Relaxed structures from a DFT study of interstitial H at the coherent twin boundary on (111) in C (Fd-3m)

They can include metastable forms and reference structures, such as a clean host or a free molecule. Learned potentials proposed many of the starting structures, and made any amorphous part.

A guest at one site (C432H, charge +1), relaxed in r2SCAN:
433
Lattice="7.5515 -4.3599 0 0 8.7197 0 0 0 37.0507" pbc="T T T"
C 6.293 -2.189 1.509
C 2.519 -0.012 1.505
C 5.035 -0.009 1.509
C 1.259 2.171 1.51
C 3.776 2.17 1.509
C 6.292 2.17 1.507
C 0 4.349 1.507
C 2.518 4.349 1.507
C 5.034 4.351 1.509
C 1.259 6.522 1.498
C 3.777 6.53 1.507
C -0.001 8.708 1.505
C 3.778 -0.737 2.021
C 6.295 -0.736 2.023
C 0.001 1.444 2.022
C 2.517 1.444 2.022
C 5.034 1.444 2.022
C 7.551 1.441 2.018
C 1.259 3.625 2.022
C 3.775 3.624 2.023
C 6.292 3.623 2.021
C 2.519 5.801 2.018
C 5.035 5.804 2.022
C 1.259 7.97 2.004
C 1.259 7.945 3.532
C 7.55 -2.924 3.567
C 3.779 -0.737 3.562
C 6.293 -0.735 3.566
C 2.52 1.436 3.567
C 5.034 1.446 3.564
C 7.548 1.44 3.56
C 1.259 3.63 3.566
C 3.777 3.625 3.566
C 6.291 3.623 3.562
C 2.522 5.8 3.56
C 5.036 5.806 3.564
C 1.259 0.66 4.028
C 5.037 -1.46 4.081
C 3.777 0.719 4.079
C 6.29 0.72 4.08
C 0.007 2.906 4.086
C 2.511 2.907 4.086
C 5.033 2.9 4.081
C 7.545 2.886 4.071
C 1.259 5.084 4.08
C 3.779 5.08 4.08
C 6.292 5.079 4.079
C 2.524 7.246 4.071
H 1.281 1.603 5.453
C 6.299 -3.629 5.618
C 5.037 -1.448 5.623
C 7.531 -1.395 5.639
C 1.259 0.48 5.55
C 3.77 0.731 5.618
C 6.28 0.74 5.624
C 5.033 2.912 5.623
C 7.54 2.88 5.618
C 2.539 2.967 5.639
C 1.259 5.101 5.624
C 3.79 5.1 5.624
C 2.529 7.239 5.618
C 3.788 -2.179 6.141
C 6.296 -2.17 6.148
C 2.532 -0.032 6.137
C 5.031 0.006 6.142
C 7.536 0.043 6.149
C 3.773 2.19 6.148
C 6.282 2.181 6.141
C 7.537 4.33 6.138
C 2.534 4.404 6.149
C 5.039 4.366 6.142
C 1.259 6.538 6.141
C 1.258 2.426 6.237
C 3.779 -2.171 7.684
C 6.292 -2.17 7.685
C 0.004 0.004 7.682
C 2.514 0.003 7.682
C 5.033 0.01 7.683
C 7.546 0.022 7.691
C 1.259 2.204 7.707
C 3.777 2.19 7.685
C 6.291 2.189 7.684
C 2.524 4.382 7.691
C 5.037 4.37 7.683
C 1.259 6.547 7.684
C 5.035 -2.897 8.203
C 7.548 -2.897 8.198
C 1.259 -0.72 8.202
C 3.777 -0.718 8.201
C 6.291 -0.715 8.204
C 2.522 1.463 8.198
C 5.034 1.463 8.203
C 7.549 1.468 8.207
C 3.778 3.645 8.204
C 6.292 3.642 8.201
C 1.259 3.667 8.22
C 2.521 5.828 8.207
C 5.035 -2.897 9.768
C 1.259 -0.718 9.768
C 3.776 -0.717 9.768
C 6.292 -0.716 9.769
C 0.001 1.463 9.767
C 2.517 1.463 9.767
C 5.035 1.463 9.768
C 1.259 3.649 9.776
C 3.777 3.643 9.769
C 6.294 3.643 9.768
C -0.001 5.825 9.771
C 2.519 5.825 9.771
C 3.777 -2.17 10.286
C 6.293 -2.17 10.285
C 0.001 0.009 10.284
C 2.517 0.009 10.284
C 5.034 0.01 10.285
C 7.55 0.012 10.289
C 1.259 2.19 10.285
C 3.776 2.19 10.284
C 6.293 2.19 10.286
C 2.519 4.372 10.289
C 5.035 4.37 10.285
C 1.259 6.55 10.287
C 3.777 -2.171 11.826
C 6.294 -2.171 11.825
C 0 0.009 11.825
C 2.518 0.009 11.825
C 5.034 0.009 11.825
C 1.259 2.189 11.825
C 3.776 2.189 11.825
C 6.293 2.189 11.826
C 0 4.369 11.827
C 2.518 4.369 11.827
C 5.035 4.369 11.825
C 1.259 6.549 11.826
C 6.294 -3.625 12.339
C 2.518 -1.445 12.339
C 5.035 -1.445 12.339
C 1.259 0.735 12.338
C 3.776 0.735 12.339
C 6.293 0.735 12.339
C 0 2.915 12.339
C 2.518 2.915 12.339
C 5.035 2.915 12.339
C 1.259 5.095 12.34
C 3.777 5.095 12.339
C 0 7.275 12.339
C 6.293 -3.626 13.88
C 2.518 -1.446 13.88
C 5.035 -1.446 13.88
C 1.259 0.734 13.88
C 3.776 0.734 13.88
C 6.293 0.734 13.88
C 0 2.914 13.88
C 2.518 2.914 13.88
C 5.035 2.914 13.88
C 1.259 5.094 13.88
C 3.776 5.094 13.88
C 0 7.274 13.88
C 5.035 -2.899 14.393
C 1.259 -0.719 14.393
C 3.776 -0.72 14.393
C 6.293 -0.72 14.393
C 0 1.46 14.393
C 2.518 1.46 14.393
C 5.035 1.46 14.393
C 1.259 3.64 14.393
C 3.776 3.64 14.393
C 6.293 3.64 14.393
C 0 5.82 14.393
C 2.518 5.82 14.393
C 5.035 -2.901 15.934
C 1.259 -0.721 15.934
C 3.776 -0.721 15.934
C 6.293 -0.721 15.934
C 0 1.459 15.934
C 2.518 1.459 15.934
C 5.035 1.459 15.934
C 1.259 3.639 15.934
C 3.776 3.639 15.934
C 6.293 3.639 15.934
C 0 5.819 15.934
C 2.518 5.819 15.934
C 3.776 -2.174 16.447
C 6.293 -2.174 16.447
C 0 0.006 16.447
C 2.518 0.006 16.447
C 5.035 0.006 16.447
C 1.259 2.186 16.447
C 3.776 2.186 16.447
C 6.293 2.186 16.447
C 0 4.365 16.447
C 2.518 4.365 16.447
C 5.035 4.365 16.447
C 1.259 6.545 16.447
C 3.776 -2.175 17.988
C 6.293 -2.175 17.988
C 0 0.004 17.988
C 2.518 0.004 17.988
C 5.035 0.004 17.988
C 1.259 2.184 17.988
C 3.776 2.184 17.988
C 6.293 2.184 17.988
C 0 4.364 17.988
C 2.518 4.364 17.988
C 5.035 4.364 17.988
C 1.259 6.544 17.988
C 6.293 -3.629 18.501
C 2.518 -1.449 18.501
C 5.035 -1.449 18.501
C 1.259 0.731 18.501
C 3.776 0.731 18.501
C 6.293 0.731 18.501
C 0 2.911 18.501
C 2.518 2.911 18.501
C 5.035 2.911 18.501
C 1.259 5.091 18.501
C 3.776 5.091 18.501
C 0 7.271 18.501
C 6.293 -3.63 20.042
C 2.518 -1.45 20.042
C 5.035 -1.45 20.042
C 1.259 0.73 20.042
C 3.776 0.73 20.042
C 6.293 0.73 20.042
C 0 2.91 20.042
C 2.518 2.91 20.042
C 5.035 2.91 20.042
C 1.259 5.089 20.042
C 3.776 5.089 20.042
C 0 7.269 20.042
C 5.035 -2.904 20.555
C 1.259 -0.724 20.555
C 3.776 -0.724 20.555
C 6.293 -0.724 20.555
C 0 1.456 20.555
C 2.518 1.456 20.555
C 5.035 1.456 20.555
C 1.259 3.636 20.555
C 3.776 3.636 20.555
C 6.293 3.636 20.555
C 0 5.816 20.555
C 2.518 5.816 20.555
C 5.035 -2.905 22.096
C 1.259 -0.725 22.096
C 3.776 -0.725 22.096
C 6.293 -0.725 22.096
C 0 1.455 22.096
C 2.518 1.455 22.096
C 5.035 1.455 22.096
C 1.259 3.635 22.096
C 3.776 3.635 22.096
C 6.293 3.635 22.096
C 0 5.815 22.096
C 2.518 5.815 22.096
C 3.776 -2.179 22.609
C 6.293 -2.179 22.609
C 0 0.001 22.609
C 2.518 0.001 22.609
C 5.035 0.001 22.609
C 1.259 2.181 22.609
C 3.776 2.181 22.609
C 6.293 2.181 22.609
C 0 4.361 22.609
C 2.518 4.361 22.609
C 5.035 4.361 22.609
C 1.259 6.541 22.609
C 3.776 -2.18 24.15
C 6.293 -2.18 24.15
C 0 0 24.15
C 2.518 0 24.15
C 5.035 0 24.15
C 1.259 2.18 24.15
C 3.776 2.18 24.15
C 6.293 2.18 24.15
C 0 4.36 24.15
C 2.518 4.36 24.15
C 5.035 4.36 24.15
C 1.259 6.54 24.15
C 6.293 -3.634 24.663
C 2.518 -1.454 24.663
C 5.035 -1.454 24.663
C 1.259 0.726 24.663
C 3.776 0.726 24.663
C 6.293 0.726 24.663
C 0 2.906 24.663
C 2.518 2.906 24.663
C 5.035 2.906 24.663
C 1.259 5.086 24.663
C 3.776 5.086 24.663
C 0 7.266 24.663
C 5.035 -1.455 26.203
C 1.259 0.725 26.203
C 3.776 0.725 26.203
C 6.293 0.725 26.203
C 0 2.905 26.203
C 2.518 2.905 26.203
C 5.035 2.905 26.203
C 1.259 5.085 26.203
C 3.776 5.085 26.203
C 6.293 5.085 26.203
C 0 7.265 26.203
C 2.518 7.265 26.203
C 3.776 -0.729 26.72
C 6.293 -0.729 26.72
C 0 1.451 26.72
C 2.518 1.451 26.72
C 5.035 1.451 26.72
C 1.259 3.631 26.72
C 3.776 3.631 26.72
C 6.293 3.631 26.72
C 0 5.811 26.72
C 2.518 5.811 26.72
C 5.035 5.811 26.72
C 1.259 7.991 26.72
C 3.776 -0.73 28.285
C 6.293 -0.73 28.285
C 0 1.45 28.285
C 2.518 1.45 28.285
C 5.035 1.45 28.285
C 1.259 3.63 28.285
C 3.776 3.63 28.285
C 6.293 3.63 28.285
C 0 5.81 28.285
C 2.518 5.81 28.285
C 5.035 5.81 28.285
C 1.259 7.99 28.285
C 5.035 -1.457 28.801
C 1.259 0.723 28.801
C 3.776 0.723 28.801
C 6.293 0.723 28.801
C 0 2.903 28.801
C 2.518 2.903 28.801
C 5.035 2.903 28.801
C 1.259 5.083 28.801
C 3.776 5.083 28.801
C 6.293 5.083 28.801
C 0 7.263 28.801
C 2.518 7.263 28.801
C 5.035 -1.458 30.341
C 1.259 0.722 30.341
C 3.776 0.722 30.341
C 6.293 0.722 30.341
C 0 2.902 30.341
C 2.518 2.902 30.341
C 5.035 2.902 30.341
C 1.259 5.082 30.341
C 3.776 5.082 30.341
C 6.293 5.082 30.341
C 0 7.262 30.341
C 2.518 7.262 30.341
C 6.293 -2.185 30.854
C 2.518 -0.005 30.854
C 5.035 -0.005 30.854
C 1.259 2.175 30.854
C 3.776 2.175 30.854
C 6.293 2.175 30.854
C 0 4.355 30.854
C 2.518 4.355 30.854
C 5.035 4.355 30.854
C 1.259 6.535 30.854
C 3.776 6.535 30.854
C 0 8.715 30.854
C 6.293 -2.186 32.395
C 2.518 -0.006 32.395
C 5.035 -0.006 32.395
C 1.259 2.174 32.395
C 3.776 2.174 32.395
C 6.293 2.174 32.395
C 0 4.354 32.395
C 2.518 4.354 32.395
C 5.035 4.354 32.395
C 1.259 6.534 32.395
C 3.776 6.534 32.395
C 0 8.714 32.395
C 3.776 -0.733 32.908
C 6.293 -0.733 32.908
C 0 1.447 32.908
C 2.518 1.447 32.908
C 5.035 1.447 32.908
C 1.259 3.626 32.908
C 3.776 3.627 32.908
C 6.293 3.627 32.908
C 0 5.807 32.908
C 2.518 5.807 32.908
C 5.035 5.807 32.908
C 1.259 7.987 32.908
C 3.776 -0.734 34.449
C 6.293 -0.734 34.449
C 0 1.446 34.449
C 2.518 1.446 34.449
C 5.035 1.446 34.449
C 1.259 3.625 34.449
C 3.776 3.626 34.449
C 6.293 3.626 34.449
C 0 5.805 34.449
C 2.518 5.805 34.449
C 5.035 5.806 34.449
C 1.259 7.985 34.449
C 5.035 -1.461 34.963
C 1.259 0.719 34.962
C 3.776 0.719 34.962
C 6.293 0.719 34.962
C 0.001 2.898 34.962
C 2.518 2.898 34.962
C 5.035 2.899 34.963
C 1.259 5.078 34.961
C 3.776 5.078 34.962
C 6.293 5.079 34.962
C 0 7.258 34.962
C 2.518 7.258 34.962
C 5.035 -1.462 36.504
C 1.259 0.718 36.504
C 3.777 0.718 36.504
C 6.293 0.718 36.504
C 0 2.897 36.504
C 2.518 2.897 36.504
C 5.034 2.898 36.504
C 1.259 5.076 36.501
C 3.776 5.077 36.504
C 6.293 5.078 36.504
C 0 7.257 36.502
C 2.518 7.257 36.502
C 6.294 -2.189 37.018
C 2.518 -0.009 37.016
C 5.035 -0.009 37.018
C 1.259 2.171 37.018
C 3.776 2.171 37.018
C 6.293 2.171 37.017
C 0 4.35 37.016
C 2.518 4.35 37.016
C 5.034 4.351 37.017
C 1.259 6.527 37.012
C 3.777 6.531 37.017
C 0 8.711 37.016

A guest at one site (C432H, charge +1), relaxed in r2SCAN:
433
Lattice="7.5515 -4.3599 0 0 8.7197 0 0 0 37.0507" pbc="T T T"
C 3.774 -2.179 1.495
C 6.291 -2.178 1.493
C 0 0 1.494
C 2.52 0 1.494
C 5.035 0 1.498
C 1.261 2.182 1.493
C 3.778 2.181 1.494
C 6.293 2.178 1.495
C 0 4.358 1.497
C 2.517 4.36 1.498
C 5.032 4.36 1.494
C 1.259 6.537 1.494
C 5.03 -2.904 2.004
C 3.777 -0.727 2.011
C 6.293 -0.726 2.012
C 0 1.456 2.001
C 2.522 1.456 2.003
C 5.035 1.452 2.011
C 1.259 3.634 2.012
C 3.776 3.633 2.011
C 6.291 3.631 2.003
C 0 5.81 2.007
C 2.517 5.812 2.011
C 1.261 7.99 2.003
C 5.026 -2.902 3.542
C 1.264 -0.73 3.538
C 0 1.459 3.536
C 2.527 1.458 3.539
C 6.288 3.63 3.54
C 0 5.806 3.548
C 3.777 -0.727 3.555
C 6.293 -0.727 3.555
C 5.035 1.452 3.555
C 1.259 3.633 3.555
C 3.775 3.633 3.555
C 2.517 5.812 3.555
C 1.273 0.734 4.024
C 6.28 5.093 4.03
C 0 7.256 4.041
C 5.035 -1.454 4.07
C 3.777 0.726 4.069
C 6.293 0.726 4.071
C 0 2.908 4.067
C 2.518 2.907 4.069
C 5.033 2.904 4.068
C 1.259 5.086 4.071
C 3.775 5.086 4.069
C 2.519 7.264 4.068
C 5.035 -1.456 5.618
C 1.281 0.734 5.55
C 3.775 0.725 5.616
C 6.293 0.725 5.618
C 0 2.907 5.614
C 2.517 2.904 5.617
C 5.032 2.904 5.615
C 1.258 5.086 5.618
C 3.776 5.085 5.616
C 6.273 5.091 5.564
C 0 7.248 5.592
C 2.519 7.263 5.615
C 7.546 4.35 5.868
C 6.3 -2.184 6.131
C 2.514 -0.006 6.126
C 5.034 -0.002 6.135
C 1.253 2.177 6.128
C 3.774 2.177 6.135
C 6.289 2.181 6.134
C 0 4.36 6.136
C 2.517 4.358 6.135
C 5.036 4.354 6.128
C 1.262 6.543 6.135
C 3.777 6.537 6.136
H 0.123 0.425 6.91
C 6.29 -2.187 7.691
C 2.511 0.004 7.682
C 5.033 -0.001 7.679
C 1.261 2.174 7.69
C 3.777 2.18 7.68
C 6.297 2.177 7.683
C 0 4.356 7.681
C 2.518 4.359 7.679
C 5.038 4.365 7.68
C 1.254 6.537 7.686
C 3.774 6.54 7.68
C 7.55 4.345 7.941
C 3.773 -0.727 8.2
C 6.292 -0.728 8.202
C 2.519 1.454 8.205
C 5.034 1.452 8.201
C 1.259 3.632 8.202
C 3.777 3.633 8.2
C 6.278 3.623 8.231
C 0 5.81 8.204
C 2.517 5.812 8.202
C 5.032 5.814 8.204
C 1.273 7.981 8.243
C 7.549 -2.88 8.278
C 5.034 -2.907 9.776
C 1.27 -0.734 9.808
C 3.777 -0.727 9.772
C 6.292 -0.725 9.774
C 0 1.471 9.822
C 2.517 1.453 9.777
C 5.033 1.452 9.772
C 1.26 3.635 9.774
C 3.775 3.633 9.771
C 6.283 3.628 9.804
C 0 5.813 9.775
C 2.518 5.812 9.773
C 3.776 -2.18 10.291
C 6.287 -2.173 10.306
C 0 0 10.321
C 2.524 0.001 10.3
C 5.034 0.001 10.29
C 1.264 2.187 10.306
C 3.776 2.18 10.291
C 6.291 2.175 10.299
C 0 4.36 10.291
C 2.518 4.36 10.29
C 5.029 4.361 10.299
C 1.261 6.534 10.301
C 3.776 -2.179 11.834
C 6.289 -2.177 11.842
C 0 0 11.848
C 2.52 0.001 11.839
C 5.034 0 11.833
C 1.262 2.183 11.842
C 3.776 2.18 11.834
C 6.292 2.177 11.838
C 0 4.36 11.834
C 2.518 4.36 11.833
C 5.032 4.361 11.838
C 1.259 6.537 11.839
C 2.518 -1.454 12.35
C 3.777 0.728 12.349
C 6.293 0.726 12.349
C 5.034 2.906 12.349
C 1.259 5.085 12.349
C 3.775 5.087 12.349
C 6.291 -3.632 12.353
C 5.032 -1.452 12.35
C 1.261 0.728 12.354
C 0 2.908 12.351
C 2.519 2.908 12.35
C 0 7.264 12.353
C 6.292 -3.632 13.892
C 2.518 -1.453 13.89
C 5.033 -1.452 13.89
C 1.26 0.727 13.892
C 3.777 0.727 13.89
C 6.293 0.726 13.889
C 0 2.908 13.89
C 2.519 2.908 13.89
C 5.034 2.907 13.89
C 1.259 5.086 13.89
C 3.775 5.087 13.889
C 0 7.265 13.891
C 5.034 -2.906 14.403
C 1.259 -0.727 14.403
C 3.776 -0.726 14.403
C 6.293 -0.726 14.403
C 0 1.454 14.403
C 2.518 1.454 14.403
C 5.035 1.453 14.402
C 1.259 3.634 14.403
C 3.776 3.634 14.403
C 6.293 3.633 14.403
C 0 5.812 14.403
C 2.517 5.813 14.402
C 5.034 -2.906 15.943
C 1.259 -0.727 15.943
C 3.776 -0.726 15.943
C 6.293 -0.726 15.942
C 0 1.454 15.943
C 2.518 1.454 15.943
C 5.035 1.454 15.942
C 1.259 3.633 15.943
C 3.776 3.634 15.942
C 6.293 3.633 15.943
C 0 5.813 15.943
C 2.517 5.813 15.942
C 3.776 -2.18 16.455
C 6.293 -2.18 16.455
C 0 0 16.455
C 2.517 0 16.455
C 5.034 0 16.455
C 1.259 2.18 16.455
C 3.776 2.18 16.455
C 6.293 2.18 16.455
C 0 4.36 16.455
C 2.517 4.36 16.455
C 5.034 4.36 16.455
C 1.259 6.54 16.455
C 3.776 -2.18 17.995
C 6.293 -2.18 17.995
C 0 0 17.995
C 2.517 0 17.995
C 5.034 0 17.995
C 1.259 2.18 17.995
C 3.776 2.18 17.995
C 6.293 2.18 17.995
C 0 4.36 17.995
C 2.517 4.36 17.995
C 5.035 4.36 17.995
C 1.259 6.54 17.995
C 6.293 -3.633 18.507
C 2.517 -1.453 18.507
C 5.034 -1.453 18.507
C 1.259 0.727 18.507
C 3.776 0.727 18.507
C 6.293 0.727 18.507
C 0 2.907 18.507
C 2.517 2.907 18.507
C 5.035 2.907 18.507
C 1.259 5.087 18.507
C 3.776 5.087 18.507
C 0 7.267 18.507
C 6.293 -3.633 20.047
C 2.517 -1.453 20.047
C 5.035 -1.453 20.047
C 1.259 0.727 20.047
C 3.776 0.727 20.047
C 6.293 0.727 20.047
C 0 2.907 20.047
C 2.517 2.907 20.047
C 5.035 2.907 20.047
C 1.259 5.087 20.047
C 3.776 5.087 20.047
C 0 7.267 20.047
C 5.035 -2.906 20.56
C 1.259 -0.726 20.56
C 3.776 -0.726 20.56
C 6.293 -0.726 20.56
C 0 1.453 20.56
C 2.517 1.453 20.56
C 5.035 1.453 20.56
C 1.259 3.633 20.56
C 3.776 3.633 20.56
C 6.293 3.633 20.56
C 0 5.813 20.56
C 2.517 5.813 20.56
C 5.035 -2.906 22.099
C 1.259 -0.726 22.099
C 3.776 -0.726 22.099
C 6.293 -0.726 22.099
C 0 1.453 22.099
C 2.517 1.453 22.099
C 5.035 1.453 22.099
C 1.259 3.633 22.099
C 3.776 3.633 22.099
C 6.293 3.633 22.099
C 0 5.813 22.099
C 2.517 5.813 22.099
C 3.776 -2.18 22.612
C 6.293 -2.18 22.612
C 0 0 22.612
C 2.517 0 22.612
C 5.035 0 22.612
C 1.259 2.18 22.612
C 3.776 2.18 22.612
C 6.293 2.18 22.612
C 0 4.36 22.612
C 2.517 4.36 22.612
C 5.035 4.36 22.612
C 1.259 6.54 22.612
C 3.776 -2.18 24.151
C 6.293 -2.18 24.151
C 0 0 24.151
C 2.517 0 24.151
C 5.035 0 24.151
C 1.259 2.18 24.151
C 3.776 2.18 24.151
C 6.293 2.18 24.151
C 0 4.36 24.151
C 2.517 4.36 24.151
C 5.035 4.36 24.151
C 1.259 6.54 24.151
C 6.293 -3.633 24.664
C 2.517 -1.453 24.664
C 5.035 -1.453 24.664
C 1.259 0.727 24.664
C 3.776 0.727 24.664
C 6.293 0.727 24.664
C 0 2.907 24.664
C 2.517 2.907 24.664
C 5.035 2.907 24.664
C 1.259 5.087 24.664
C 3.776 5.087 24.664
C 0 7.267 24.664
C 6.293 -3.633 26.202
C 2.517 -1.453 26.202
C 5.035 -1.453 26.202
C 1.259 0.727 26.202
C 3.776 0.727 26.202
C 6.293 0.727 26.202
C 0 2.907 26.202
C 2.517 2.907 26.202
C 5.035 2.907 26.202
C 1.259 5.087 26.202
C 3.776 5.087 26.202
C 0 7.267 26.202
C 5.035 -2.906 26.718
C 1.259 -0.727 26.718
C 3.776 -0.727 26.718
C 6.293 -0.727 26.718
C 0 1.453 26.718
C 2.517 1.453 26.718
C 5.035 1.453 26.718
C 1.259 3.633 26.718
C 3.776 3.633 26.718
C 6.293 3.633 26.718
C 0 5.813 26.718
C 2.517 5.813 26.718
C 5.035 -2.907 28.282
C 1.259 -0.727 28.282
C 3.776 -0.727 28.282
C 6.293 -0.727 28.282
C 0 1.453 28.282
C 2.517 1.453 28.282
C 5.035 1.453 28.282
C 1.259 3.633 28.282
C 3.776 3.633 28.282
C 6.293 3.633 28.282
C 0 5.813 28.282
C 2.517 5.813 28.282
C 6.293 -3.633 28.798
C 2.517 -1.453 28.798
C 5.035 -1.453 28.798
C 1.259 0.727 28.798
C 3.776 0.727 28.798
C 6.293 0.727 28.798
C 0 2.907 28.798
C 2.517 2.907 28.798
C 5.035 2.907 28.798
C 1.259 5.087 28.798
C 3.776 5.087 28.798
C 0 7.266 28.798
C 6.293 -3.633 30.336
C 2.517 -1.453 30.336
C 5.035 -1.453 30.336
C 1.259 0.727 30.336
C 3.776 0.727 30.336
C 6.293 0.727 30.336
C 0 2.907 30.336
C 2.517 2.907 30.336
C 5.035 2.907 30.336
C 1.259 5.087 30.336
C 3.776 5.087 30.336
C 0 7.266 30.336
C 3.776 -2.18 30.849
C 6.293 -2.18 30.849
C 0 0 30.849
C 2.517 0 30.849
C 5.035 0 30.849
C 1.259 2.18 30.849
C 3.776 2.18 30.849
C 6.293 2.18 30.849
C 0 4.36 30.849
C 2.517 4.36 30.849
C 5.035 4.36 30.849
C 1.259 6.54 30.849
C 3.776 -2.18 32.389
C 6.293 -2.18 32.389
C 0 0 32.389
C 2.517 0 32.389
C 5.035 0 32.389
C 1.259 2.18 32.389
C 3.776 2.18 32.389
C 6.293 2.18 32.389
C 0 4.36 32.389
C 2.517 4.36 32.389
C 5.035 4.36 32.389
C 1.259 6.54 32.389
C 5.034 -2.907 32.901
C 1.259 -0.727 32.901
C 3.776 -0.727 32.901
C 6.293 -0.727 32.901
C 0 1.453 32.901
C 2.517 1.453 32.901
C 5.035 1.453 32.901
C 1.259 3.633 32.901
C 3.776 3.633 32.901
C 6.293 3.633 32.901
C 0 5.813 32.901
C 2.517 5.813 32.901
C 5.034 -2.907 34.441
C 1.259 -0.727 34.441
C 3.776 -0.727 34.441
C 6.293 -0.727 34.441
C 0 1.453 34.441
C 2.518 1.453 34.441
C 5.035 1.453 34.441
C 1.259 3.633 34.441
C 3.776 3.633 34.441
C 6.293 3.633 34.441
C 0 5.813 34.441
C 2.517 5.813 34.441
C 6.293 -3.633 34.954
C 2.517 -1.453 34.953
C 5.034 -1.453 34.954
C 1.259 0.727 34.954
C 3.776 0.727 34.954
C 6.293 0.726 34.954
C 0 2.907 34.953
C 2.518 2.907 34.954
C 5.035 2.907 34.953
C 1.259 5.086 34.954
C 3.776 5.087 34.954
C 0 7.266 34.954
C 6.293 -3.633 36.493
C 2.517 -1.453 36.493
C 5.034 -1.453 36.493
C 1.259 0.727 36.493
C 3.777 0.727 36.493
C 6.293 0.726 36.494
C 0 2.907 36.493
C 2.518 2.907 36.493
C 5.035 2.907 36.493
C 1.259 5.086 36.494
C 3.775 5.087 36.494
C 0 7.266 36.493
C 3.775 -2.179 37.006
C 6.292 -2.179 37.005
C 0 0 37.005
C 2.518 0 37.005
C 5.035 0 37.007
C 1.26 2.181 37.005
C 3.777 2.181 37.006
C 6.293 2.179 37.006
C 0 4.359 37.007
C 2.517 4.36 37.007
C 5.034 4.36 37.006
C 1.259 6.538 37.006
